Relaxed structures: In0.5Ga0.5As0.9375Sb0.0625/Al0.625Ga0.375As0.4375Sb0.5625 on InP(001)

Each layer is strained to the substrate's lattice, and an alloy is one quasirandom cell.

A superlattice of the two layers (Al17As33Ga17In14Sb15), relaxed in r2SCAN:
96
Lattice="8.3226 0 0 0 8.3226 0 0 0 35.6216" pbc="T T T"
Ga 4.101 4.255 0.697
In 4.114 8.23 0.728
In 0.041 4.197 0.802
In 0.051 8.285 0.804
As 6.105 4.194 2.126
As 2.206 4.276 2.271
As 6.225 8.312 2.258
As 2.103 8.21 2.397
In 6.184 2.132 3.737
In 2.121 2.119 3.77
Ga 2.127 6.202 3.796
In 6.204 6.208 3.787
As 0.107 6.135 5.19
As 8.308 2.191 5.271
As 4.059 6.241 5.31
As 4.161 2.08 5.375
Ga 0.038 4.192 6.681
Ga 4.13 4.168 6.672
In 0.032 8.297 6.692
Ga 4.121 8.315 6.686
As 6.227 4.24 7.974
As 2.102 4.148 8.088
As 6.117 8.239 8.082
As 2.2 0.023 8.197
Ga 6.105 6.2 9.427
Ga 2.128 2.124 9.546
In 6.213 2.115 9.533
Ga 2.199 6.21 9.462
Sb 8.302 6.248 10.817
As 0.112 2.084 10.934
As 4.165 6.133 10.94
As 4.066 2.193 11.052
In 0.038 0.048 12.545
In 0.024 4.123 12.539
Ga 4.134 4.194 12.48
In 4.145 8.294 12.456
As 6.131 4.143 13.932
As 6.229 0.03 14.023
As 2.191 4.264 13.999
As 2.116 8.227 14.095
In 2.114 2.109 15.494
Ga 2.116 6.22 15.489
In 6.231 6.222 15.521
In 6.211 2.111 15.583
As 0.136 6.214 16.955
As 4.047 6.23 17.001
As 0.044 2.101 17.093
As 4.12 2.089 17.133
Al 0.136 8.278 18.338
Al 0.124 4.201 18.403
Al 4.053 4.187 18.409
Ga 4.054 8.291 18.385
As 2.085 8.294 19.849
Sb 6.249 8.264 19.8
As 2.093 4.19 19.88
Sb 6.244 4.211 19.877
Al 2.091 2.072 21.178
Al 6.251 2.042 21.348
Al 2.152 6.25 21.281
Al 6.134 6.275 21.493
Sb 4.118 2.057 22.848
As 4.085 6.27 22.83
Sb 0.062 2.04 22.852
Sb 0.043 6.27 22.878
Ga 4.135 4.271 24.267
Al 0.005 4.146 24.392
Ga 4.059 8.218 24.357
Ga 0.114 0 24.485
Sb 2.118 4.183 25.9
Sb 6.188 4.2 25.902
As 2.127 8.278 25.888
Sb 6.21 8.288 25.887
Ga 2.182 1.97 27.289
Ga 6.115 2.071 27.416
Al 2.096 6.342 27.406
Al 6.24 6.256 27.547
Sb 0.038 2.055 28.819
As 4.095 2.053 28.817
As 0.061 6.277 28.83
As 4.114 6.269 28.825
Al 4.044 4.162 30.145
Ga 4.087 0.002 30.213
Al 0.135 4.279 30.259
Al 0.108 8.212 30.339
As 2.132 4.196 31.687
Sb 6.21 4.188 31.652
As 2.146 8.286 31.73
Sb 6.194 8.29 31.757
Al 2.11 2.094 33.019
Al 2.214 6.223 33.14
Al 6.228 2.113 33.248
Al 6.068 6.2 33.33
Sb 0.028 6.24 34.601
Sb 0.079 2.08 34.672
Sb 4.092 2.163 34.749
As 4.087 6.152 34.751
